Relaxed structures: C2/m Ni3Sn4(100) on Pmc21 AlGaN2(100) [wurtzite (11-20)]

4 cells of Ni3Sn4(100) on 3 of AlGaN2(100), with [001] along [001]; the film is strained by +0.9% and −2.2% in the plane and +0.7% along its normal. The learned potential PET-MAD placed the film on the substrate, for up to three pairs of terminations. DFT then relaxed up to 6 Å on each side of the interface, with the rest of the substrate held and the rest of the film rigid, and the same atoms of each slab alone.

The interface (36 Al, 36 Ga, 72 N, 24 Ni and 32 Sn atoms), relaxed in r2SCAN+rVV10:
200
Lattice="5.0877 0 0 0 16.3052 0 0 0 43.2" pbc="T T F"
N 3.234 1.844 6.825
N 0.689 3.591 6.825
N 3.234 7.279 6.825
N 0.689 9.027 6.825
N 3.234 12.714 6.825
N 0.689 14.462 6.825
Al 4.994 1.993 7.037
Al 2.449 3.441 7.04
Al 4.994 7.428 7.037
Al 2.449 8.876 7.04
Al 4.994 12.863 7.037
Al 2.449 14.311 7.04
Ga 2.554 0.9 8.341
Ga 0.01 4.534 8.342
Ga 2.554 6.335 8.341
Ga 0.01 9.969 8.342
Ga 2.554 11.77 8.341
Ga 0.01 15.404 8.342
N 0.597 0.937 8.393
N 3.14 4.497 8.395
N 0.597 6.372 8.393
N 3.14 9.932 8.395
N 0.597 11.807 8.393
N 3.14 15.367 8.395
Al 0.003 1.819 9.983
N 3.195 1.841 9.959
N 0.65 3.593 9.959
Al 2.546 3.615 9.985
Al 0.003 7.254 9.983
N 3.195 7.277 9.959
N 0.65 9.028 9.959
Al 2.546 9.05 9.985
Al 0.003 12.689 9.983
N 3.195 12.712 9.959
N 0.65 14.463 9.959
Al 2.546 14.485 9.985
N 0.588 0.94 11.537
Ga 2.547 0.913 11.533
Ga 0.003 4.521 11.533
N 3.132 4.494 11.537
Ga 2.547 6.348 11.533
N 0.588 6.375 11.537
N 3.132 9.929 11.537
Ga 0.003 9.956 11.533
N 0.588 11.81 11.537
Ga 2.547 11.783 11.533
Ga 0.003 15.392 11.533
N 3.132 15.364 11.537
Al 0 1.816 13.102
N 3.199 1.854 13.102
N 0.655 3.581 13.102
Al 2.544 3.619 13.102
Al 0 7.251 13.102
N 3.199 7.289 13.102
N 0.655 9.017 13.102
Al 2.544 9.054 13.102
Al 0 12.687 13.102
N 3.199 12.724 13.102
N 0.655 14.452 13.102
Al 2.544 14.489 13.102
N 0.58 0.944 14.672
Ga 2.542 0.915 14.672
N 3.124 4.491 14.672
Ga 5.086 4.52 14.672
N 0.58 6.379 14.672
Ga 2.542 6.35 14.672
N 3.124 9.926 14.672
Ga 5.086 9.955 14.672
N 0.58 11.814 14.672
Ga 2.542 11.785 14.672
N 3.124 15.361 14.672
Ga 5.086 15.39 14.672
Al 0 1.816 16.243
N 3.199 1.854 16.243
N 0.655 3.581 16.243
Al 2.544 3.619 16.243
Al 0 7.251 16.243
N 3.199 7.289 16.243
N 0.655 9.017 16.243
Al 2.544 9.054 16.243
Al 0 12.687 16.243
N 3.199 12.724 16.243
N 0.655 14.452 16.243
Al 2.544 14.489 16.243
N 0.58 0.944 17.814
Ga 2.542 0.915 17.814
N 3.124 4.491 17.814
Ga 5.086 4.52 17.814
N 0.58 6.379 17.814
Ga 2.542 6.35 17.814
N 3.124 9.926 17.814
Ga 5.086 9.955 17.814
N 0.58 11.814 17.814
Ga 2.542 11.785 17.814
N 3.124 15.361 17.814
Ga 5.086 15.39 17.814
N 3.185 1.848 19.395
Al 5.077 1.815 19.389
N 0.647 3.584 19.387
Al 2.54 3.616 19.385
Al 0.005 7.247 19.387
N 3.201 7.276 19.391
N 0.661 9.012 19.37
Al 2.55 9.046 19.37
Al 0.002 12.689 19.395
N 3.198 12.724 19.381
N 0.65 14.457 19.383
Al 2.541 14.49 19.381
N 3.151 9.939 20.899
Ga 0.009 9.976 20.914
N 3.113 15.373 20.94
Ga 5.065 15.399 20.938
Ga 2.518 0.917 20.982
N 0.558 0.951 20.965
N 3.123 4.483 20.955
Ga 5.076 4.522 20.95
Ga 2.553 6.344 20.971
N 0.592 6.375 20.963
N 0.596 11.821 20.975
Ga 2.557 11.785 20.962
N 0.653 3.58 22.532
Al 2.539 3.598 22.544
Al 0.025 7.286 22.52
N 3.233 7.343 22.521
N 0.717 9.019 22.459
Al 2.591 9.104 22.49
N 3.222 12.743 22.501
N 0.655 14.443 22.5
Al 2.53 14.474 22.502
N 3.156 1.828 22.578
Al 5.047 1.82 22.552
Al 0.011 12.686 22.575
N 3.172 4.621 23.935
Ga 0.067 10.003 23.933
N 3.218 10.108 23.892
Ga 0.022 4.61 24.002
Ga 5.015 15.435 23.959
N 0.543 0.936 24.081
Ga 2.538 6.424 24.071
N 0.638 6.45 24.094
N 3.098 15.289 24.057
Ga 2.495 0.863 24.227
N 0.678 11.817 24.155
Ga 2.6 11.919 24.175
Ni 3.535 13.987 25.463
Ni 4.414 1.46 25.588
Ni 3.677 9.477 25.642
Ni 3.455 4.884 25.781
Sn 4.733 7.271 25.979
Sn 4.776 11.803 26.241
Sn 0.41 3.53 26.544
Sn 0.11 15.619 26.686
Sn 2.463 1.434 27.317
Sn 2.015 9.535 27.425
Sn 2.209 13.62 27.541
Sn 2.155 5.686 27.683
Ni 4.706 5.593 27.99
Ni 4.626 9.651 27.979
Ni 4.951 1.467 28.166
Ni 4.713 13.632 28.162
Ni 1.065 11.63 28.752
Ni 1.055 7.605 28.944
Ni 1.236 15.722 28.947
Ni 1.194 3.537 28.975
Sn 3.711 3.492 29.379
Sn 3.634 7.676 29.39
Sn 3.591 11.572 29.382
Sn 3.728 15.735 29.446
Sn 0.805 9.648 30.515
Sn 0.837 1.475 30.598
Sn 0.784 5.563 30.587
Sn 0.807 13.658 30.555
Ni 2.167 3.509 31.412
Ni 2.167 7.585 31.412
Ni 2.167 11.662 31.412
Ni 2.167 15.738 31.412
Sn 3.502 1.473 32.297
Sn 3.502 5.55 32.297
Sn 3.502 9.626 32.297
Sn 3.502 13.702 32.297
Sn 0.708 3.512 33.461
Sn 0.708 7.588 33.461
Sn 0.708 11.664 33.461
Sn 0.708 15.741 33.461
Ni 3.23 3.513 33.91
Ni 3.23 7.589 33.91
Ni 3.23 11.665 33.91
Ni 3.23 15.742 33.91
Ni 4.709 1.474 34.665
Ni 4.709 5.55 34.665
Ni 4.709 9.626 34.665
Ni 4.709 13.703 34.665
Sn 2.118 1.474 35.431
Sn 2.118 5.551 35.431
Sn 2.118 9.627 35.431
Sn 2.118 13.703 35.431
Sn 4.301 3.516 36.38
Sn 4.301 7.593 36.38
Sn 4.301 11.669 36.38
Sn 4.301 15.745 36.38

The strained slab of C2/m Ni3Sn4(100) alone (24 Ni and 32 Sn atoms), relaxed in r2SCAN+rVV10:
56
Lattice="5.0877 0 0 0 16.3052 0 0 0 24" pbc="T T F"
Ni 4.021 1.468 6.717
Ni 4.021 5.539 6.717
Ni 4.021 9.62 6.717
Ni 4.022 13.692 6.717
Sn 0.174 3.503 7.314
Sn 0.167 7.579 7.314
Sn 0.174 11.656 7.314
Sn 0.167 15.733 7.314
Sn 2.248 1.463 8.391
Sn 2.248 5.541 8.391
Sn 2.248 9.615 8.391
Sn 2.248 13.693 8.39
Ni 4.785 1.463 9.122
Ni 4.785 5.54 9.122
Ni 4.785 9.616 9.122
Ni 4.785 13.693 9.122
Ni 1.176 3.502 9.761
Ni 1.176 7.578 9.76
Ni 1.176 11.654 9.761
Ni 1.176 15.73 9.76
Sn 3.685 3.502 10.319
Sn 3.686 7.578 10.319
Sn 3.685 11.654 10.319
Sn 3.686 15.73 10.319
Sn 0.856 1.463 11.479
Sn 0.856 5.539 11.479
Sn 0.856 9.615 11.479
Sn 0.856 13.692 11.479
Ni 2.2 3.5 12.326
Ni 2.2 7.577 12.326
Ni 2.2 11.653 12.326
Ni 2.2 15.729 12.326
Sn 3.535 1.464 13.211
Sn 3.535 5.54 13.211
Sn 3.535 9.617 13.211
Sn 3.535 13.693 13.211
Sn 0.74 3.503 14.375
Sn 0.74 7.579 14.375
Sn 0.74 11.655 14.375
Sn 0.74 15.732 14.375
Ni 3.263 3.504 14.824
Ni 3.263 7.58 14.824
Ni 3.263 11.656 14.824
Ni 3.263 15.733 14.824
Ni 4.742 1.465 15.579
Ni 4.742 5.541 15.579
Ni 4.742 9.617 15.579
Ni 4.742 13.694 15.579
Sn 2.151 1.465 16.345
Sn 2.151 5.542 16.345
Sn 2.151 9.618 16.345
Sn 2.151 13.694 16.345
Sn 4.334 3.507 17.294
Sn 4.334 7.584 17.294
Sn 4.334 11.66 17.294
Sn 4.334 15.736 17.294

The interface (36 Al, 36 Ga, 72 N, 24 Ni and 32 Sn atoms), relaxed in r2SCAN+rVV10:
200
Lattice="5.0877 0 0 0 16.3052 0 0 0 43.2" pbc="T T F"
N 0.616 0.947 6.831
N 3.158 4.485 6.831
N 0.616 6.382 6.831
N 3.158 9.92 6.831
N 0.616 11.817 6.831
N 3.158 15.355 6.831
Ga 2.424 0.736 7.011
Ga 4.968 4.695 7.011
Ga 2.424 6.171 7.011
Ga 4.968 10.13 7.011
Ga 2.424 11.606 7.011
Ga 4.968 15.565 7.011
Al 0.004 1.836 8.339
Al 2.545 3.597 8.338
Al 0.004 7.271 8.339
Al 2.545 9.032 8.338
Al 0.004 12.706 8.339
Al 2.545 14.467 8.338
N 3.204 1.845 8.364
N 0.656 3.588 8.365
N 3.204 7.28 8.364
N 0.656 9.024 8.365
N 3.204 12.715 8.364
N 0.656 14.459 8.365
N 0.579 0.953 9.941
N 3.122 4.481 9.94
N 0.579 6.388 9.941
N 3.122 9.916 9.94
N 0.579 11.823 9.941
N 3.122 15.351 9.94
Ga 2.541 0.906 9.964
Ga 5.083 4.528 9.965
Ga 2.541 6.341 9.964
Ga 5.083 9.963 9.965
Ga 2.541 11.777 9.964
Ga 5.083 15.398 9.965
N 3.194 1.85 11.514
Al 5.086 1.818 11.515
N 0.649 3.585 11.514
Al 2.541 3.617 11.515
N 3.194 7.285 11.514
Al 5.086 7.253 11.515
N 0.649 9.02 11.514
Al 2.541 9.052 11.515
N 3.194 12.72 11.514
Al 5.086 12.688 11.515
N 0.649 14.455 11.514
Al 2.541 14.487 11.515
N 0.58 0.944 13.083
Ga 2.542 0.915 13.083
N 3.124 4.491 13.083
Ga 5.086 4.52 13.083
N 0.58 6.379 13.083
Ga 2.542 6.35 13.083
N 3.124 9.926 13.083
Ga 5.086 9.955 13.083
N 0.58 11.814 13.083
Ga 2.542 11.785 13.083
N 3.124 15.361 13.083
Ga 5.086 15.39 13.083
Al 0 1.816 14.654
N 3.199 1.854 14.654
N 0.655 3.581 14.654
Al 2.544 3.619 14.654
Al 0 7.251 14.654
N 3.199 7.289 14.654
N 0.655 9.017 14.654
Al 2.544 9.054 14.654
Al 0 12.687 14.654
N 3.199 12.724 14.654
N 0.655 14.452 14.654
Al 2.544 14.489 14.654
N 0.58 0.944 16.225
Ga 2.542 0.915 16.225
N 3.124 4.491 16.225
Ga 5.086 4.52 16.225
N 0.58 6.379 16.225
Ga 2.542 6.35 16.225
N 3.124 9.926 16.225
Ga 5.086 9.955 16.225
N 0.58 11.814 16.225
Ga 2.542 11.785 16.225
N 3.124 15.361 16.225
Ga 5.086 15.39 16.225
Al 0 1.816 17.796
N 3.199 1.854 17.796
N 0.655 3.581 17.796
Al 2.544 3.619 17.796
Al 0 7.251 17.796
N 3.199 7.289 17.796
N 0.655 9.017 17.796
Al 2.544 9.054 17.796
Al 0 12.687 17.796
N 3.199 12.724 17.796
N 0.655 14.452 17.796
Al 2.544 14.489 17.796
N 0.596 6.368 19.349
N 0.584 0.94 19.363
Ga 2.543 0.914 19.369
Ga 0.006 4.515 19.372
N 3.135 4.484 19.368
Ga 2.551 6.341 19.356
N 3.13 9.933 19.359
Ga 0 9.955 19.377
N 0.582 11.81 19.358
Ga 2.539 11.785 19.36
N 3.121 15.363 19.375
Ga 5.081 15.389 19.369
Al 0.003 1.812 20.931
N 3.2 1.832 20.946
Al 2.561 3.61 20.944
Al 0.017 7.263 20.899
N 3.222 7.292 20.89
Al 2.558 9.051 20.931
N 3.185 12.724 20.924
Al 5.073 12.69 20.914
N 0.635 14.461 20.943
N 0.665 3.58 20.951
N 0.664 9.028 20.959
Al 2.527 14.485 20.951
N 0.648 6.372 22.443
N 0.603 0.933 22.503
Ga 2.55 0.873 22.539
Ga 0.024 4.55 22.52
N 3.162 4.542 22.493
Ga 2.592 6.386 22.489
N 3.146 9.941 22.48
N 0.576 11.8 22.476
Ga 2.519 11.762 22.486
Ga 5.062 15.394 22.539
Ga 0.007 9.955 22.571
N 3.1 15.319 22.56
N 3.261 1.956 23.927
Al 0.051 7.322 23.901
N 3.292 7.415 23.914
Al 5 12.742 23.932
Al 0.018 1.925 23.96
Al 2.543 3.642 24.012
N 0.709 3.658 24.108
N 0.744 9.024 24.149
Al 2.592 9.125 24.093
N 3.153 12.601 24.074
N 0.613 14.448 24.076
Al 2.5 14.379 24.144
Ni 3.562 11.255 25.477
Ni 4.486 14.969 25.582
Ni 3.733 6.721 25.667
Ni 3.463 2.102 25.812
Sn 4.732 4.488 25.997
Sn 4.776 9.043 26.25
Sn 0.451 0.774 26.513
Sn 0.157 12.825 26.689
Sn 2.475 14.973 27.281
Sn 2.009 6.755 27.398
Sn 2.216 10.83 27.531
Sn 2.147 2.923 27.681
Ni 4.699 2.812 28.014
Ni 4.625 6.858 28.016
Ni 4.711 10.859 28.184
Ni 4.95 14.997 28.158
Ni 1.057 8.851 28.729
Ni 1.048 4.832 28.938
Ni 1.186 0.759 28.965
Ni 1.227 12.938 28.961
Sn 3.701 0.708 29.364
Sn 3.624 4.893 29.397
Sn 3.58 8.792 29.381
Sn 3.72 12.967 29.434
Sn 0.803 6.873 30.508
Sn 0.779 2.782 30.582
Sn 0.804 10.877 30.558
Sn 0.833 15.005 30.591
Ni 2.161 0.731 31.411
Ni 2.161 4.808 31.411
Ni 2.161 8.884 31.411
Ni 2.161 12.96 31.411
Sn 3.496 2.772 32.296
Sn 3.496 6.848 32.296
Sn 3.496 10.924 32.296
Sn 3.496 15.001 32.296
Sn 0.701 0.734 33.46
Sn 0.701 4.81 33.46
Sn 0.701 8.887 33.46
Sn 0.701 12.963 33.46
Ni 3.224 0.735 33.909
Ni 3.224 4.811 33.909
Ni 3.224 8.888 33.909
Ni 3.224 12.964 33.909
Ni 4.703 2.772 34.664
Ni 4.703 6.849 34.664
Ni 4.703 10.925 34.664
Ni 4.703 15.001 34.664
Sn 2.112 2.773 35.43
Sn 2.112 6.849 35.43
Sn 2.112 10.925 35.43
Sn 2.112 15.002 35.43
Sn 4.295 0.739 36.379
Sn 4.295 4.815 36.379
Sn 4.295 8.891 36.379
Sn 4.295 12.967 36.379

The interface (36 Al, 36 Ga, 72 N, 24 Ni and 32 Sn atoms), relaxed in r2SCAN+rVV10:
200
Lattice="5.0877 0 0 0 16.3052 0 0 0 43.2" pbc="T T F"
N 3.234 1.844 6.825
N 0.689 3.591 6.825
N 3.234 7.279 6.825
N 0.689 9.027 6.825
N 3.234 12.714 6.825
N 0.689 14.462 6.825
Al 4.994 1.993 7.037
Al 2.449 3.441 7.04
Al 4.994 7.428 7.037
Al 2.449 8.876 7.04
Al 4.994 12.863 7.037
Al 2.449 14.311 7.04
Ga 2.554 0.9 8.341
Ga 0.01 4.534 8.343
Ga 2.554 6.335 8.341
Ga 0.01 9.969 8.343
Ga 2.554 11.77 8.341
Ga 0.01 15.404 8.343
N 0.597 0.937 8.393
N 3.14 4.497 8.395
N 0.597 6.372 8.393
N 3.14 9.932 8.395
N 0.597 11.807 8.393
N 3.14 15.367 8.395
Al 0.003 1.819 9.984
N 3.195 1.841 9.959
N 0.65 3.593 9.959
Al 2.546 3.615 9.985
Al 0.003 7.254 9.984
N 3.195 7.277 9.959
N 0.65 9.028 9.959
Al 2.546 9.05 9.985
Al 0.003 12.689 9.984
N 3.195 12.712 9.959
N 0.65 14.463 9.959
Al 2.546 14.485 9.985
N 0.588 0.94 11.537
Ga 2.547 0.913 11.533
Ga 0.003 4.521 11.533
N 3.132 4.494 11.537
Ga 2.547 6.348 11.533
N 0.588 6.375 11.537
N 3.132 9.929 11.537
Ga 0.003 9.956 11.533
N 0.588 11.81 11.537
Ga 2.547 11.783 11.533
Ga 0.003 15.392 11.533
N 3.132 15.364 11.537
Al 0 1.816 13.102
N 3.199 1.854 13.102
N 0.655 3.581 13.102
Al 2.544 3.619 13.102
Al 0 7.251 13.102
N 3.199 7.289 13.102
N 0.655 9.017 13.102
Al 2.544 9.054 13.102
Al 0 12.687 13.102
N 3.199 12.724 13.102
N 0.655 14.452 13.102
Al 2.544 14.489 13.102
N 0.58 0.944 14.673
Ga 2.542 0.915 14.673
N 3.124 4.491 14.673
Ga 5.086 4.52 14.673
N 0.58 6.379 14.673
Ga 2.542 6.35 14.673
N 3.124 9.926 14.673
Ga 5.086 9.955 14.673
N 0.58 11.814 14.673
Ga 2.542 11.785 14.673
N 3.124 15.361 14.673
Ga 5.086 15.39 14.673
Al 0 1.816 16.244
N 3.199 1.854 16.244
N 0.655 3.581 16.244
Al 2.544 3.619 16.244
Al 0 7.251 16.244
N 3.199 7.289 16.244
N 0.655 9.017 16.244
Al 2.544 9.054 16.244
Al 0 12.687 16.244
N 3.199 12.724 16.244
N 0.655 14.452 16.244
Al 2.544 14.489 16.244
N 0.58 0.944 17.814
Ga 2.542 0.915 17.814
N 3.124 4.491 17.814
Ga 5.086 4.52 17.814
N 0.58 6.379 17.814
Ga 2.542 6.35 17.814
N 3.124 9.926 17.814
Ga 5.086 9.955 17.814
N 0.58 11.814 17.814
Ga 2.542 11.785 17.814
N 3.124 15.361 17.814
Ga 5.086 15.39 17.814
Al 0.006 1.824 19.37
N 3.206 1.863 19.363
N 0.654 3.594 19.394
Al 2.544 3.627 19.377
Al 5.083 7.25 19.398
N 3.191 7.285 19.385
N 0.641 9.02 19.396
Al 2.533 9.051 19.381
N 3.188 12.71 19.387
Al 5.081 12.676 19.402
N 0.65 14.446 19.39
Al 2.541 14.476 19.376
N 0.606 0.928 20.905
Ga 2.552 0.895 20.892
N 3.134 4.508 20.929
N 3.102 9.919 20.946
N 3.137 15.353 20.938
Ga 0.003 4.533 20.983
N 0.576 6.392 20.982
Ga 2.533 6.356 20.955
Ga 5.058 9.949 20.974
N 0.558 11.799 20.98
Ga 2.513 11.767 20.954
Ga 0.013 15.372 20.986
N 3.267 1.869 22.446
Al 0.059 1.826 22.471
N 0.68 3.578 22.539
Al 2.552 3.616 22.482
N 3.198 7.336 22.521
Al 2.499 9.081 22.518
N 3.174 12.681 22.515
N 0.664 14.409 22.549
Al 2.547 14.432 22.479
Al 5.082 7.238 22.599
N 0.616 9.012 22.575
Al 5.054 12.661 22.593
Ga 2.644 0.749 23.816
N 0.714 0.826 23.871
N 3.185 4.564 23.933
Ga 2.505 6.356 23.99
N 3.221 15.287 24.016
N 0.588 6.307 24.105
N 3.062 9.981 24.059
Ga 4.971 10 24.094
N 0.497 11.784 24.145
Ga 2.43 11.847 24.133
Ga 0.036 4.445 24.215
Ga 0.058 15.317 24.218
Sn 2.26 14.108 25.668
Sn 2.074 9.117 25.823
Sn 1.24 1.392 25.925
Sn 2.641 4.11 25.937
Ni 1.245 6.704 25.974
Ni 0.608 11.214 26.186
Ni 0.217 3.575 26.538
Ni 0.409 15.445 26.691
Sn 3.966 1.205 27.492
Sn 4.305 9.445 27.53
Sn 4.408 13.329 27.456
Sn 4.4 5.668 27.563
Sn 1.94 11.42 28.437
Sn 1.927 7.322 28.514
Sn 1.932 15.41 28.668
Sn 1.807 3.365 28.757
Ni 4.392 3.317 29.093
Ni 4.492 7.475 29.245
Ni 4.469 11.446 29.16
Ni 4.479 15.477 29.164
Ni 2.982 1.26 29.929
Ni 3.034 5.36 29.93
Ni 3.011 9.413 29.902
Ni 3.043 13.441 29.951
Sn 0.439 1.224 30.46
Sn 0.463 5.39 30.518
Sn 0.513 9.469 30.455
Sn 0.492 13.427 30.475
Sn 3.342 3.29 31.645
Sn 3.342 7.366 31.645
Sn 3.342 11.443 31.645
Sn 3.342 15.519 31.645
Ni 1.986 1.252 32.468
Ni 1.986 5.328 32.468
Ni 1.986 9.404 32.468
Ni 1.986 13.48 32.468
Sn 0.641 3.289 33.325
Sn 0.641 7.365 33.325
Sn 0.641 11.441 33.325
Sn 0.641 15.518 33.325
Sn 3.371 1.248 34.634
Sn 3.371 5.325 34.634
Sn 3.371 9.401 34.634
Sn 3.371 13.477 34.634
Ni 0.846 1.251 34.924
Ni 0.846 5.327 34.924
Ni 0.846 9.404 34.924
Ni 0.846 13.48 34.924
Ni 4.472 3.287 35.624
Ni 4.472 7.363 35.624
Ni 4.472 11.44 35.624
Ni 4.472 15.516 35.624
Sn 1.86 3.288 36.395
Sn 1.86 7.364 36.395
Sn 1.86 11.44 36.395
Sn 1.86 15.517 36.395

The strained slab of C2/m Ni3Sn4(100) alone (24 Ni and 32 Sn atoms), relaxed in r2SCAN+rVV10:
56
Lattice="5.0877 0 0 0 16.3052 0 0 0 24" pbc="T T F"
Sn 1.539 1.225 6.694
Sn 1.539 5.301 6.694
Sn 1.539 9.378 6.694
Sn 1.539 13.454 6.694
Ni 0.369 3.263 7.627
Ni 0.369 7.34 7.627
Ni 0.369 11.416 7.627
Ni 0.369 15.492 7.627
Sn 3.984 1.225 8.346
Sn 3.984 5.301 8.346
Sn 3.984 9.377 8.346
Sn 3.984 13.454 8.346
Sn 1.87 3.263 9.561
Sn 1.87 7.339 9.561
Sn 1.87 11.416 9.561
Sn 1.87 15.492 9.561
Ni 4.395 3.263 10.031
Ni 4.395 7.339 10.031
Ni 4.395 11.416 10.031
Ni 4.395 15.492 10.031
Ni 2.972 1.225 10.902
Ni 2.972 5.301 10.902
Ni 2.972 9.378 10.902
Ni 2.972 13.454 10.902
Sn 0.409 1.225 11.367
Sn 0.409 5.301 11.367
Sn 0.409 9.377 11.367
Sn 0.409 13.454 11.367
Sn 3.285 3.263 12.557
Sn 3.285 7.34 12.557
Sn 3.285 11.416 12.557
Sn 3.285 15.492 12.557
Ni 1.93 1.225 13.38
Ni 1.93 5.301 13.38
Ni 1.93 9.377 13.38
Ni 1.93 13.454 13.38
Sn 0.584 3.262 14.237
Sn 0.584 7.338 14.237
Sn 0.584 11.415 14.237
Sn 0.584 15.491 14.237
Sn 3.314 1.222 15.546
Sn 3.314 5.298 15.546
Sn 3.314 9.374 15.546
Sn 3.314 13.451 15.546
Ni 0.79 1.224 15.837
Ni 0.79 5.301 15.837
Ni 0.79 9.377 15.837
Ni 0.79 13.453 15.837
Ni 4.415 3.26 16.536
Ni 4.415 7.337 16.536
Ni 4.415 11.413 16.536
Ni 4.415 15.489 16.536
Sn 1.804 3.261 17.308
Sn 1.804 7.337 17.308
Sn 1.804 11.414 17.308
Sn 1.804 15.49 17.308
